Relaxed structures from a DFT study of N at the asymmetric 52.2° grain boundary (3 -4 0)/(2 -11 10) (Σ75) in bcc Mo

They can include metastable forms and reference structures, such as a clean host or a free molecule. Learned potentials proposed many of the starting structures, and made any amorphous part.

A form of the boundary (Mo294N8), relaxed in r2SCAN:
302
Lattice="9.4523 0 -0.0012 -3.1508 15.7539 0.0007 2.9611 -0.9494 31.4629" pbc="T T T"
Mo -1.575 7.877 0
Mo 1.574 7.874 0.003
Mo 4.723 7.88 -0.003
Mo 0.034 5.671 0.307
Mo 3.182 5.674 0.289
Mo 6.335 5.67 0.293
Mo 1.62 3.458 0.604
Mo 4.771 3.464 0.599
Mo 7.923 3.458 0.601
Mo 0.016 1.25 0.929
Mo 3.169 1.249 0.924
Mo 6.315 1.254 0.926
Mo -1.601 14.808 1.28
Mo 1.547 14.812 1.285
Mo 4.697 14.81 1.279
Mo -0.051 12.627 1.604
Mo 3.098 12.62 1.612
Mo 6.255 12.617 1.598
Mo -1.626 10.402 1.898
Mo 1.528 10.401 1.913
Mo 4.68 10.414 1.901
Mo 0.005 8.182 2.203
Mo 3.151 8.172 2.218
Mo 6.294 8.177 2.206
Mo 1.62 5.975 2.523
Mo 4.771 5.988 2.513
Mo 7.933 5.981 2.506
Mo 0.073 3.797 2.794
Mo 3.217 3.812 2.781
Mo 6.378 3.813 2.789
Mo 1.623 1.56 3.086
Mo 4.776 1.565 3.085
Mo 7.919 1.557 3.103
Mo 6.245 15.112 3.504
Mo -0.049 15.109 3.556
Mo 3.08 15.119 3.554
Mo -1.67 12.941 3.812
Mo 1.463 12.972 3.836
Mo 4.627 12.977 3.824
Mo -0.094 10.739 4.067
Mo 3.057 10.696 4.075
Mo 6.201 10.734 4.077
Mo 1.616 8.442 4.412
Mo 4.711 8.503 4.403
Mo 7.843 8.47 4.359
Mo 0.107 6.239 4.786
Mo 3.243 6.276 4.797
Mo 6.411 6.254 4.78
Mo 1.729 4.086 5.027
Mo 4.882 4.105 4.973
Mo 8.047 4.108 5.016
Mo 0.148 1.883 5.162
Mo 3.29 1.907 5.152
Mo 6.422 1.914 5.168
Mo -1.765 15.386 5.779
Mo 2.897 13.12 6.029
Mo 4.421 15.368 6.016
Mo 6.073 13.289 6.108
Mo 1.369 10.988 6.209
Mo 4.518 11.041 6.182
Mo 7.662 11.055 6.24
Mo -0.247 13.225 6.181
Mo -0.094 8.757 6.333
Mo 1.239 15.487 6.403
Mo 6.264 8.733 6.523
Mo 3.16 8.789 6.687
Mo 4.858 6.582 6.841
Mo 8.251 1.907 7.229
Mo 3.474 4.25 7.244
Mo 2.026 1.874 7.266
Mo 5.117 2.113 7.287
Mo 0.293 4.148 7.283
Mo 6.646 4.32 7.271
Mo 1.746 6.383 7.259
Mo 8.115 6.55 7.305
N 2.994 14.702 7.405
N 5.172 5.261 8.418
Mo 1.101 8.976 8.43
Mo 7.877 9.537 8.456
Mo 5.258 10.379 8.478
Mo 2.692 11.175 8.461
Mo 0.005 11.769 8.545
Mo 6.881 12.492 8.544
Mo 4.288 13.343 8.504
N 6.923 7.562 8.656
N 2.76 7.705 8.657
Mo 1.467 13.935 8.696
Mo -1.075 14.752 8.667
Mo 5.832 15.481 8.821
Mo 6.258 0.381 8.967
Mo 3.554 1.096 9.269
Mo 0.793 1.96 9.447
Mo 7.641 2.772 9.48
Mo 5.007 3.472 9.578
Mo 2.313 4.108 9.598
Mo 9.236 4.957 9.709
Mo 3.932 6.302 9.717
Mo 6.705 5.707 9.818
Mo 1.381 7.004 10.167
Mo 5.741 8.488 10.228
Mo 8.375 7.8 10.294
Mo 3.187 9.203 10.325
Mo 0.488 10.083 10.632
Mo 7.324 10.797 10.686
Mo 4.696 11.516 10.725
Mo 2.088 12.249 10.813
Mo -0.574 13.001 10.88
Mo 6.263 13.739 10.922
Mo 3.627 14.448 11.02
Mo 0.987 15.154 11.16
Mo 1.48 0.139 11.302
Mo 8.265 0.868 11.391
Mo 5.651 1.6 11.531
Mo 3.011 2.342 11.645
Mo 9.815 3.094 11.767
Mo 7.188 3.82 11.842
Mo 4.577 4.565 11.927
Mo 1.971 5.279 12.051
Mo 8.785 6.007 12.206
Mo 6.165 6.759 12.255
Mo 3.583 7.495 12.34
Mo 0.983 8.238 12.525
Mo 7.778 8.972 12.617
Mo 5.17 9.71 12.689
Mo 2.588 10.446 12.799
Mo -0.055 11.205 12.933
Mo 6.767 11.947 13.009
Mo 4.152 12.674 13.089
Mo 1.519 13.402 13.195
Mo -1.123 14.141 13.295
Mo 5.685 14.863 13.388
Mo 6.202 -0.159 13.505
Mo 3.569 0.568 13.624
Mo 10.378 1.297 13.723
Mo 7.745 2.035 13.839
Mo 5.118 2.77 13.942
Mo 2.499 3.502 14.045
Mo 9.319 4.237 14.16
Mo 6.687 4.975 14.264
Mo 4.08 5.717 14.362
Mo 1.477 6.449 14.472
Mo 8.296 7.185 14.581
Mo 5.674 7.925 14.689
Mo 3.078 8.665 14.796
Mo 0.45 9.405 14.906
Mo 7.273 10.147 15.01
Mo 4.661 10.88 15.103
Mo 2.043 11.618 15.211
Mo -0.59 12.356 15.315
Mo 6.23 13.089 15.42
Mo 3.599 13.817 15.52
Mo 0.968 14.549 15.625
Mo 10.931 -0.474 15.73
Mo 8.29 0.256 15.838
Mo 5.66 0.988 15.944
Mo 3.029 1.716 16.043
Mo 9.849 2.45 16.148
Mo 7.216 3.187 16.252
Mo 4.598 3.925 16.36
Mo 1.986 4.658 16.453
Mo 8.809 5.4 16.558
Mo 6.18 6.14 16.667
Mo 3.585 6.88 16.774
Mo 0.962 7.62 16.883
Mo 7.782 8.357 16.991
Mo 5.178 9.089 17.102
Mo 2.571 9.83 17.199
Mo -0.061 10.568 17.303
Mo 6.759 11.303 17.418
Mo 4.14 12.035 17.522
Mo 1.513 12.77 17.625
Mo -1.119 13.509 17.74
Mo 5.689 14.237 17.839
Mo 3.056 14.964 17.959
Mo 3.574 -0.058 18.075
Mo 10.381 0.664 18.169
Mo 7.739 1.403 18.268
Mo 5.106 2.131 18.374
Mo 2.491 2.858 18.454
Mo 9.313 3.6 18.53
Mo 6.671 4.359 18.664
Mo 4.088 5.095 18.774
Mo 1.48 5.833 18.847
Mo 8.276 6.567 18.938
Mo 5.675 7.311 19.124
Mo 3.094 8.046 19.208
Mo 0.474 8.798 19.257
Mo 7.288 9.526 19.412
Mo 4.681 10.24 19.537
Mo 2.07 10.985 19.621
Mo -0.556 11.711 19.696
Mo 6.248 12.463 19.818
Mo 3.608 13.205 19.932
Mo 0.994 13.937 20.072
Mo 7.778 14.666 20.161
Mo 8.271 -0.349 20.303
Mo 5.632 0.357 20.443
Mo 2.995 1.066 20.542
Mo 9.832 1.804 20.583
Mo 7.17 2.556 20.65
Mo 4.563 3.289 20.738
Mo 1.934 4.008 20.777
Mo 8.77 4.722 20.832
Mo 6.071 5.602 21.138
Mo 3.518 6.317 21.235
Mo 0.883 7.005 21.169
Mo 7.878 7.801 21.297
Mo 2.554 9.098 21.645
Mo 5.326 8.503 21.746
Mo 0.023 9.848 21.754
Mo 6.945 10.697 21.865
Mo 4.251 11.333 21.885
Mo 1.617 12.033 21.983
Mo 8.465 12.845 22.017
Mo 5.704 13.709 22.194
Mo 3 14.425 22.496
Mo 3.426 -0.675 22.642
Mo 10.334 0.053 22.797
Mo 7.792 0.87 22.768
N 6.498 7.101 22.807
N 2.335 7.243 22.807
Mo 2.377 2.313 22.92
Mo 9.253 3.037 22.918
Mo 4.97 1.463 22.959
Mo 6.566 3.63 23.002
Mo 4 4.426 22.985
Mo 1.381 5.268 23.007
Mo 8.158 5.829 23.033
N 4.087 9.545 23.046
N 6.265 0.103 24.058
Mo 1.143 8.255 24.158
Mo 7.513 8.422 24.204
Mo 2.613 10.485 24.192
Mo 5.784 10.555 24.22
Mo 8.966 10.657 24.18
Mo 4.142 12.692 24.176
Mo 1.008 12.899 24.235
Mo 7.233 12.931 24.198
Mo 4.401 8.223 24.623
Mo 6.099 6.016 24.776
Mo 2.994 6.072 24.94
Mo 8.019 -0.682 25.06
Mo 9.353 6.048 25.131
Mo 1.596 3.75 25.223
Mo 9.505 1.581 25.282
Mo 4.741 3.764 25.282
Mo 7.889 3.818 25.254
Mo 4.837 -0.563 25.447
Mo 3.186 1.516 25.356
Mo 6.361 1.685 25.434
Mo 11.024 -0.581 25.684
Mo 2.836 12.892 26.296
Mo 5.969 12.898 26.312
Mo 9.111 12.922 26.301
Mo 1.212 10.697 26.447
Mo 7.529 10.719 26.436
Mo 4.376 10.701 26.49
Mo 6.015 8.53 26.666
Mo 2.848 8.551 26.683
Mo 9.151 8.566 26.678
Mo 1.416 6.336 27.104
Mo 4.548 6.302 27.061
Mo 7.642 6.363 27.051
Mo 3.057 4.071 27.386
Mo 6.201 4.109 27.388
Mo 9.352 4.066 27.396
Mo 4.631 1.828 27.64
Mo 7.796 1.833 27.627
Mo 10.929 1.864 27.652
Mo 6.178 -0.314 27.91
Mo 9.307 -0.304 27.907
Mo 3.013 -0.307 27.959
Mo 1.339 13.248 28.36
Mo 4.483 13.241 28.378
Mo 7.636 13.245 28.378
Mo 2.881 10.992 28.674
Mo 6.042 10.994 28.682
Mo 9.186 11.009 28.669
Mo 7.639 8.83 28.94
Mo 1.326 8.824 28.958
Mo 4.488 8.817 28.95
Mo 6.108 6.633 29.245
Mo 2.965 6.629 29.258
Mo 9.254 6.623 29.26
Mo 4.579 4.392 29.562
Mo 7.73 4.404 29.55
Mo 10.884 4.404 29.565
Mo 3.004 2.188 29.865
Mo 6.16 2.185 29.851
Mo 9.31 2.178 29.859
Mo 4.562 -0.005 30.184
Mo 7.712 -0.007 30.178
Mo 10.859 -0.003 30.184
Mo 2.944 13.551 30.538
Mo 6.09 13.556 30.54
Mo 9.243 13.555 30.534
Mo 1.335 11.347 30.863
Mo 4.487 11.341 30.865
Mo 7.639 11.347 30.86
Mo 2.924 9.135 31.17
Mo 6.076 9.131 31.175
Mo 9.225 9.134 31.156

A form of the boundary (Mo294N8), relaxed in r2SCAN:
302
Lattice="9.4523 0 0.0014 -3.1508 15.7539 -0.0042 2.7745 -1.0421 31.4901" pbc="T T T"
Mo -1.575 7.877 0
Mo 1.579 7.874 0.004
Mo 0.035 5.67 0.31
Mo 3.182 5.675 0.293
Mo 6.33 5.672 0.291
Mo 1.62 3.46 0.6
Mo 4.768 3.467 0.601
Mo 7.921 3.456 0.603
Mo 0.015 1.249 0.931
Mo 3.169 1.252 0.921
Mo 6.312 1.253 0.926
Mo -1.601 14.811 1.276
Mo 1.546 14.81 1.285
Mo 4.693 14.812 1.279
Mo -0.054 12.625 1.599
Mo 3.094 12.614 1.616
Mo 6.248 12.621 1.592
Mo -1.624 10.41 1.891
Mo 1.532 10.402 1.917
Mo 4.673 10.413 1.909
Mo 0.013 8.174 2.205
Mo 3.151 8.173 2.223
Mo 6.293 8.182 2.193
Mo 1.627 5.972 2.531
Mo 4.774 5.992 2.523
Mo 7.938 5.97 2.5
Mo 0.074 3.799 2.798
Mo 3.221 3.816 2.787
Mo 6.378 3.81 2.786
Mo 1.62 1.565 3.081
Mo 4.771 1.563 3.085
Mo 7.911 1.555 3.103
Mo -0.05 15.108 3.548
Mo 6.239 15.112 3.504
Mo 3.072 15.119 3.558
Mo -1.673 12.952 3.804
Mo 1.456 12.967 3.838
Mo 4.62 12.982 3.826
Mo -0.096 10.744 4.063
Mo 3.054 10.686 4.105
Mo 6.199 10.762 4.069
Mo 7.863 8.472 4.3
Mo 1.621 8.442 4.424
Mo 4.713 8.504 4.399
Mo 0.103 6.235 4.809
Mo 6.424 6.248 4.767
Mo 3.245 6.295 4.835
Mo 1.73 4.085 5.032
Mo 4.877 4.095 4.973
Mo 8.04 4.091 5.015
Mo 0.14 1.884 5.157
Mo 3.281 1.899 5.151
Mo 6.412 1.914 5.173
Mo -1.769 15.403 5.766
Mo 2.872 13.116 6.042
Mo 4.391 15.366 6.023
Mo 6.068 13.327 6.113
Mo 1.355 10.981 6.227
Mo 4.538 11.112 6.212
Mo 7.652 11.085 6.226
Mo -0.262 13.224 6.167
Mo -0.141 8.772 6.311
Mo 6.27 8.768 6.424
Mo 1.2 15.487 6.434
Mo 4.943 6.521 6.888
Mo 3.249 8.768 6.891
Mo 8.242 1.897 7.226
Mo 3.472 4.233 7.248
Mo 8.17 6.538 7.159
Mo 2.012 1.871 7.27
Mo 5.102 2.11 7.293
Mo 0.298 4.142 7.278
Mo 6.657 4.342 7.314
Mo 1.799 6.357 7.286
N 2.946 14.699 7.413
N 5.031 8.255 7.994
Mo 0.972 8.912 8.433
N 5.145 5.194 8.49
Mo 7.833 9.52 8.463
Mo 5.178 10.243 8.501
Mo 2.619 11.133 8.487
Mo 6.779 12.45 8.539
Mo 4.214 13.301 8.532
Mo -0.085 11.708 8.56
Mo 1.398 13.891 8.687
Mo -1.148 14.699 8.655
N 2.619 7.676 8.769
Mo 5.762 15.443 8.834
Mo 6.189 0.351 8.977
Mo 3.485 1.046 9.277
Mo 0.741 1.911 9.448
Mo 7.59 2.692 9.489
Mo 4.932 3.389 9.597
Mo 2.244 4.083 9.607
Mo 9.156 4.907 9.71
Mo 3.89 6.292 9.707
Mo 6.644 5.592 9.902
Mo 1.269 6.957 10.212
Mo 8.206 7.746 10.25
Mo 5.628 8.447 10.295
Mo 3.046 9.19 10.399
Mo 0.397 10.031 10.648
Mo 7.227 10.748 10.685
Mo 4.609 11.474 10.736
Mo 1.995 12.213 10.823
Mo -0.66 12.952 10.882
Mo 6.182 13.69 10.93
Mo 3.544 14.404 11.033
Mo 0.904 15.109 11.165
Mo 1.398 0.089 11.306
Mo 8.189 0.822 11.406
Mo 5.57 1.551 11.544
Mo 2.929 2.291 11.662
Mo 9.739 3.046 11.773
Mo 7.104 3.774 11.847
Mo 4.477 4.51 11.939
Mo 1.884 5.229 12.066
Mo 8.693 5.966 12.222
Mo 6.071 6.697 12.274
Mo 3.479 7.44 12.37
Mo 0.871 8.188 12.535
Mo 7.69 8.924 12.63
Mo 5.089 9.649 12.706
Mo 2.498 10.403 12.819
Mo -0.147 11.16 12.943
Mo 6.675 11.894 13.015
Mo 4.063 12.624 13.101
Mo 1.429 13.354 13.208
Mo -1.209 14.092 13.304
Mo 5.602 14.812 13.399
Mo 6.116 -0.21 13.517
Mo 3.482 0.519 13.635
Mo 10.294 1.246 13.737
Mo 7.664 1.979 13.856
Mo 5.035 2.716 13.957
Mo 2.41 3.454 14.056
Mo 9.231 4.187 14.168
Mo 6.6 4.92 14.275
Mo 3.991 5.66 14.38
Mo 1.385 6.4 14.489
Mo 8.205 7.134 14.596
Mo 5.585 7.873 14.698
Mo 2.985 8.616 14.805
Mo 0.359 9.358 14.921
Mo 7.183 10.097 15.017
Mo 4.57 10.832 15.12
Mo 1.95 11.57 15.222
Mo -0.685 12.305 15.325
Mo 6.139 13.041 15.43
Mo 3.51 13.771 15.533
Mo 0.878 14.495 15.639
Mo -1.761 15.229 15.74
Mo 8.202 0.209 15.85
Mo 5.57 0.933 15.956
Mo 2.942 1.663 16.059
Mo 9.766 2.399 16.165
Mo 7.13 3.135 16.267
Mo 4.51 3.872 16.37
Mo 1.897 4.607 16.472
Mo 8.722 5.346 16.568
Mo 6.096 6.089 16.685
Mo 3.496 6.831 16.791
Mo 0.876 7.571 16.893
Mo 7.695 8.304 17.001
Mo 5.089 9.044 17.11
Mo 2.481 9.784 17.215
Mo -0.15 10.517 17.321
Mo 6.67 11.25 17.433
Mo 4.045 11.988 17.532
Mo 1.416 12.725 17.634
Mo -1.214 13.458 17.753
Mo 5.599 14.185 17.854
Mo 2.964 14.915 17.973
Mo 3.478 -0.108 18.09
Mo 10.29 0.612 18.185
Mo 7.652 1.35 18.281
Mo 5.017 2.081 18.389
Mo 2.405 2.81 18.474
Mo 9.228 3.544 18.546
Mo 6.582 4.301 18.671
Mo 3.992 5.055 18.783
Mo 1.391 5.78 18.859
Mo 8.21 6.516 18.955
Mo 5.601 7.265 19.119
Mo 3.009 8.007 19.215
Mo 0.387 8.739 19.267
Mo 7.197 9.476 19.424
Mo 4.604 10.194 19.55
Mo 1.976 10.93 19.642
Mo -0.658 11.658 19.716
Mo 6.152 12.414 19.828
Mo 3.51 13.154 19.945
Mo 0.892 13.883 20.084
Mo 7.682 14.615 20.183
Mo 8.177 -0.404 20.325
Mo 5.536 0.301 20.456
Mo 2.898 1.014 20.56
Mo 9.74 1.752 20.607
Mo 7.085 2.491 20.667
Mo 4.472 3.23 20.753
Mo 1.853 3.956 20.804
Mo 8.683 4.673 20.842
Mo 6.034 5.515 21.09
Mo 3.452 6.258 21.195
Mo 0.874 6.958 21.239
Mo 7.812 7.747 21.278
Mo 2.437 9.112 21.587
Mo 5.191 8.412 21.782
Mo -0.075 9.797 21.78
Mo 6.836 10.622 21.882
Mo 4.149 11.316 21.893
Mo 1.491 12.012 22
Mo 8.339 12.793 22.041
Mo 5.595 13.658 22.212
Mo 2.891 14.353 22.513
Mo 3.319 -0.739 22.655
N 6.462 7.028 22.72
Mo 10.228 0.005 22.834
Mo 7.682 0.814 22.802
Mo 9.165 2.996 22.929
Mo 4.867 1.403 22.958
Mo 2.301 2.254 22.951
Mo 6.461 3.571 23.002
Mo 3.903 4.462 22.989
Mo 1.247 5.184 23.027
N 3.936 9.51 22.999
Mo 8.108 5.793 23.057
N 4.049 6.45 23.496
N 6.134 0.005 24.077
Mo 7.282 8.347 24.204
Mo 2.423 10.362 24.176
Mo 5.609 10.471 24.241
Mo 8.783 10.562 24.212
Mo 3.978 12.594 24.197
Mo 7.068 12.833 24.219
Mo 0.91 8.166 24.331
Mo 0.838 12.808 24.263
Mo 5.831 5.936 24.598
Mo 4.137 8.183 24.601
Mo 7.881 -0.782 25.055
Mo 2.811 5.936 25.066
Mo 9.222 5.932 25.178
Mo 9.343 1.48 25.322
Mo 1.429 3.619 25.263
Mo 4.542 3.592 25.278
Mo 7.726 3.724 25.262
Mo 3.013 1.377 25.377
Mo 6.208 1.589 25.447
Mo 4.689 -0.662 25.466
Mo 10.849 -0.699 25.724
Mo 2.669 12.79 26.316
Mo 5.799 12.806 26.339
Mo 8.941 12.82 26.332
Mo 1.041 10.613 26.475
Mo 4.203 10.61 26.517
Mo 7.35 10.619 26.458
Mo 5.836 8.409 26.654
Mo 2.657 8.456 26.722
Mo 8.977 8.469 26.681
Mo 4.367 6.2 27.09
Mo 7.46 6.262 27.066
Mo 1.217 6.233 27.189
Mo 2.881 3.942 27.421
Mo 6.026 4.018 27.385
Mo 9.177 3.961 27.426
Mo 4.461 1.722 27.664
Mo 7.624 1.737 27.651
Mo 10.753 1.752 27.685
Mo 6.008 -0.414 27.931
Mo 9.13 -0.404 27.942
Mo 2.842 -0.408 27.986
Mo 1.169 13.149 28.386
Mo 4.31 13.141 28.405
Mo 7.46 13.14 28.409
Mo 2.702 10.894 28.703
Mo 5.86 10.888 28.702
Mo 9.006 10.906 28.691
Mo 1.142 8.734 28.99
Mo 4.306 8.713 28.966
Mo 7.453 8.732 28.958
Mo 2.787 6.522 29.296
Mo 5.93 6.531 29.267
Mo 9.067 6.53 29.284
Mo 4.407 4.292 29.581
Mo 7.549 4.302 29.573
Mo 10.705 4.295 29.599
Mo 2.832 2.083 29.898
Mo 5.987 2.091 29.873
Mo 9.134 2.079 29.89
Mo 4.387 -0.107 30.21
Mo 7.535 -0.106 30.204
Mo 10.682 -0.106 30.214
Mo 2.768 13.451 30.563
Mo 5.912 13.452 30.568
Mo 9.066 13.456 30.558
Mo 1.159 11.249 30.887
Mo 4.312 11.237 30.888
Mo 7.46 11.245 30.889
Mo 2.751 9.032 31.198
Mo 5.898 9.03 31.196
Mo 9.045 9.034 31.179
Mo 7.502 6.83 31.485

A form of the boundary (Mo294N8), relaxed in r2SCAN:
302
Lattice="9.4523 0 0.0026 -3.1508 15.7539 0.0105 2.949 -0.9822 31.4951" pbc="T T T"
Mo 1.577 7.876 0.003
Mo 0.032 5.674 0.31
Mo 3.179 5.675 0.292
Mo 6.33 5.672 0.29
Mo 1.618 3.46 0.598
Mo 4.767 3.469 0.602
Mo 7.92 3.46 0.6
Mo 0.016 1.25 0.928
Mo 3.17 1.252 0.921
Mo 6.313 1.253 0.922
Mo -1.599 14.808 1.277
Mo 1.548 14.809 1.285
Mo 4.696 14.812 1.279
Mo -0.049 12.624 1.602
Mo 3.1 12.615 1.616
Mo 6.254 12.617 1.595
Mo -1.622 10.402 1.903
Mo 1.531 10.403 1.917
Mo 4.679 10.412 1.909
Mo 0.007 8.178 2.212
Mo 3.151 8.175 2.218
Mo 6.291 8.182 2.203
Mo 1.62 5.971 2.522
Mo 4.768 5.993 2.519
Mo 7.93 5.975 2.505
Mo 0.072 3.799 2.796
Mo 3.217 3.814 2.782
Mo 6.374 3.807 2.782
Mo 1.623 1.564 3.076
Mo 4.774 1.562 3.081
Mo 7.915 1.556 3.098
Mo -0.044 15.107 3.547
Mo 6.246 15.109 3.5
Mo 3.081 15.119 3.557
Mo -1.665 12.948 3.807
Mo 1.465 12.972 3.841
Mo 4.628 12.98 3.824
Mo -0.091 10.748 4.068
Mo 3.065 10.689 4.099
Mo 6.203 10.746 4.073
Mo 7.851 8.464 4.346
Mo 1.601 8.45 4.415
Mo 4.708 8.497 4.411
Mo 6.396 6.247 4.744
Mo 0.092 6.248 4.821
Mo 3.23 6.285 4.808
Mo 1.732 4.079 5.026
Mo 4.876 4.096 4.974
Mo 8.039 4.103 5.016
Mo 0.144 1.874 5.143
Mo 3.292 1.896 5.149
Mo 6.417 1.915 5.166
Mo -1.75 15.4 5.764
Mo 2.901 13.116 6.045
Mo 4.412 15.362 6.013
Mo 6.085 13.316 6.109
Mo 1.395 10.995 6.222
Mo 4.563 11.11 6.208
Mo 7.652 11.086 6.228
Mo -0.245 13.227 6.178
Mo -0.116 8.839 6.33
Mo 1.251 15.476 6.392
Mo 6.25 8.734 6.49
Mo 3.213 8.773 6.785
Mo 4.86 6.537 6.883
Mo 8.255 1.88 7.217
Mo 8.158 6.573 7.192
Mo 2.039 1.851 7.267
Mo 5.124 2.11 7.285
Mo 0.305 4.037 7.27
Mo 3.483 4.252 7.256
Mo 6.68 4.354 7.311
Mo 1.676 6.337 7.286
N 2.987 14.705 7.413
N 4.832 8.204 8.11
Mo 1.093 8.874 8.43
N 5.173 5.202 8.466
Mo 7.862 9.573 8.459
Mo 5.195 10.224 8.497
Mo 2.662 11.108 8.508
Mo -0.015 11.719 8.548
Mo 6.835 12.466 8.537
Mo 4.267 13.309 8.531
N 0.14 6.873 8.688
Mo 1.454 13.909 8.688
Mo -1.089 14.72 8.662
Mo 5.821 15.466 8.828
Mo 6.24 0.363 8.974
Mo 3.55 1.073 9.272
Mo 0.8 1.966 9.454
Mo 7.653 2.73 9.478
Mo 5.003 3.409 9.59
Mo 2.333 4.114 9.622
Mo 9.27 4.992 9.66
Mo 4.035 6.367 9.793
Mo 6.678 5.609 9.901
Mo 1.569 7.05 10.24
Mo 8.309 7.763 10.195
Mo 5.668 8.48 10.31
Mo 3.087 9.295 10.508
Mo 0.48 10.066 10.642
Mo 7.3 10.772 10.679
Mo 4.69 11.519 10.736
Mo 2.061 12.269 10.826
Mo -0.59 12.984 10.878
Mo 6.252 13.72 10.925
Mo 3.614 14.441 11.033
Mo 0.971 15.149 11.17
Mo 1.471 0.126 11.303
Mo 8.262 0.859 11.397
Mo 5.646 1.593 11.542
Mo 3.003 2.335 11.658
Mo 9.815 3.089 11.764
Mo 7.2 3.823 11.83
Mo 4.566 4.563 11.932
Mo 1.978 5.274 12.069
Mo 8.814 6.025 12.199
Mo 6.185 6.749 12.277
Mo 3.589 7.498 12.418
Mo 0.945 8.235 12.555
Mo 7.774 8.968 12.626
Mo 5.188 9.701 12.732
Mo 2.579 10.456 12.836
Mo -0.067 11.206 12.943
Mo 6.759 11.938 13.02
Mo 4.145 12.67 13.107
Mo 1.507 13.395 13.212
Mo -1.133 14.133 13.306
Mo 5.684 14.856 13.4
Mo 6.199 -0.168 13.518
Mo 3.564 0.561 13.634
Mo 10.377 1.289 13.734
Mo 7.753 2.021 13.849
Mo 5.128 2.76 13.947
Mo 2.504 3.495 14.055
Mo 9.322 4.232 14.16
Mo 6.698 4.968 14.259
Mo 4.088 5.705 14.375
Mo 1.474 6.442 14.496
Mo 8.294 7.178 14.6
Mo 5.682 7.921 14.708
Mo 3.072 8.664 14.817
Mo 0.449 9.405 14.927
Mo 7.276 10.144 15.029
Mo 4.654 10.881 15.132
Mo 2.035 11.619 15.234
Mo -0.6 12.348 15.334
Mo 6.227 13.085 15.44
Mo 3.598 13.818 15.538
Mo 0.964 14.543 15.644
Mo 1.479 -0.48 15.747
Mo 8.295 0.252 15.851
Mo 5.661 0.977 15.957
Mo 3.032 1.71 16.055
Mo 9.859 2.446 16.161
Mo 7.225 3.176 16.261
Mo 4.606 3.914 16.363
Mo 1.984 4.651 16.466
Mo 8.81 5.389 16.568
Mo 6.187 6.131 16.678
Mo 3.577 6.874 16.787
Mo 0.965 7.616 16.895
Mo 7.785 8.352 16.999
Mo 5.171 9.09 17.12
Mo 2.561 9.826 17.236
Mo -0.063 10.563 17.335
Mo 6.755 11.3 17.44
Mo 4.132 12.035 17.547
Mo 1.506 12.773 17.646
Mo -1.118 13.506 17.761
Mo 5.695 14.234 17.861
Mo 3.061 14.962 17.977
Mo 3.576 -0.061 18.094
Mo 10.392 0.661 18.189
Mo 7.752 1.4 18.283
Mo 5.114 2.124 18.388
Mo 2.5 2.856 18.475
Mo 9.326 3.588 18.552
Mo 6.681 4.338 18.659
Mo 4.071 5.093 18.763
Mo 1.485 5.827 18.869
Mo 8.314 6.56 18.94
Mo 5.67 7.297 19.077
Mo 3.074 8.046 19.218
Mo 0.446 8.77 19.296
Mo 7.282 9.52 19.426
Mo 4.693 10.231 19.563
Mo 2.06 10.971 19.665
Mo -0.555 11.706 19.731
Mo 6.256 12.46 19.837
Mo 3.613 13.202 19.953
Mo 0.997 13.935 20.098
Mo 7.788 14.669 20.192
Mo 8.288 -0.355 20.325
Mo 5.645 0.354 20.462
Mo 3.007 1.075 20.57
Mo 9.849 1.81 20.617
Mo 7.198 2.525 20.669
Mo 4.569 3.276 20.759
Mo 1.959 4.023 20.816
Mo 8.779 4.729 20.853
Mo 6.172 5.499 20.987
Mo 3.591 6.314 21.185
Mo 0.95 7.032 21.3
Mo 7.69 7.744 21.255
Mo 2.581 9.185 21.594
Mo 5.224 8.428 21.702
Mo -0.011 9.802 21.835
Mo 6.926 10.68 21.873
Mo 4.256 11.386 21.904
Mo 1.606 12.064 22.017
Mo 8.459 12.828 22.041
Mo 5.71 13.722 22.223
Mo 3.02 14.431 22.521
Mo 3.438 -0.672 22.667
Mo 10.349 0.075 22.833
Mo 7.805 0.885 22.807
N 9.119 7.922 22.807
Mo 9.274 3.075 22.947
Mo 4.992 1.486 22.964
Mo 2.424 2.329 22.958
Mo 6.597 3.687 22.987
Mo 4.064 4.57 22.998
Mo 1.397 5.221 23.036
N 4.086 9.593 23.029
Mo 8.166 5.921 23.065
N 4.427 6.59 23.385
N 6.272 0.09 24.082
Mo 7.583 8.458 24.209
Mo 2.579 10.44 24.184
Mo 5.776 10.542 24.239
Mo 8.955 10.757 24.225
Mo 4.135 12.684 24.21
Mo 7.22 12.943 24.228
Mo 1.102 8.221 24.303
Mo 1.004 12.914 24.278
Mo 4.399 8.258 24.612
Mo 6.046 6.021 24.71
Mo 3.009 6.06 25.005
Mo 8.008 -0.682 25.103
Mo 9.375 5.955 25.165
Mo 9.504 1.568 25.317
Mo 1.607 3.709 25.267
Mo 4.696 3.684 25.287
Mo 7.864 3.799 25.273
Mo 3.174 1.478 25.386
Mo 4.847 -0.568 25.482
Mo 6.358 1.678 25.45
Mo 11.01 -0.606 25.731
Mo 2.842 12.88 26.329
Mo 5.967 12.898 26.346
Mo 9.115 12.92 26.352
Mo 1.22 10.691 26.479
Mo 4.384 10.698 26.521
Mo 7.527 10.715 26.469
Mo 6.029 8.509 26.686
Mo 9.168 8.546 26.674
Mo 2.864 8.548 26.751
Mo 1.408 6.331 27.149
Mo 4.551 6.298 27.084
Mo 7.658 6.344 27.079
Mo 3.056 4.049 27.422
Mo 9.35 4.047 27.427
Mo 6.194 4.105 27.396
Mo 4.631 1.814 27.671
Mo 7.794 1.823 27.654
Mo 10.924 1.846 27.688
Mo 6.178 -0.324 27.938
Mo 9.303 -0.313 27.948
Mo 3.013 -0.315 27.995
Mo 1.344 13.238 28.397
Mo 4.485 13.233 28.414
Mo 7.637 13.231 28.419
Mo 2.886 10.988 28.713
Mo 6.042 10.98 28.713
Mo 9.187 10.995 28.699
Mo 1.329 8.82 28.99
Mo 4.492 8.802 28.976
Mo 7.64 8.823 28.973
Mo 2.968 6.612 29.292
Mo 6.108 6.619 29.277
Mo 9.252 6.616 29.283
Mo 4.58 4.382 29.586
Mo 7.728 4.391 29.578
Mo 10.881 4.393 29.592
Mo 3.005 2.178 29.9
Mo 6.159 2.179 29.879
Mo 9.308 2.17 29.893
Mo 4.563 -0.017 30.216
Mo 7.711 -0.014 30.21
Mo 10.858 -0.014 30.218
Mo 2.946 13.541 30.573
Mo 6.09 13.542 30.574
Mo 9.244 13.545 30.567
Mo 1.339 11.334 30.895
Mo 4.492 11.326 30.893
Mo 7.641 11.334 30.897
Mo 2.93 9.122 31.205
Mo 6.08 9.12 31.203
Mo 9.227 9.12 31.185
Mo 1.374 6.895 31.495
Mo 7.682 6.918 31.492
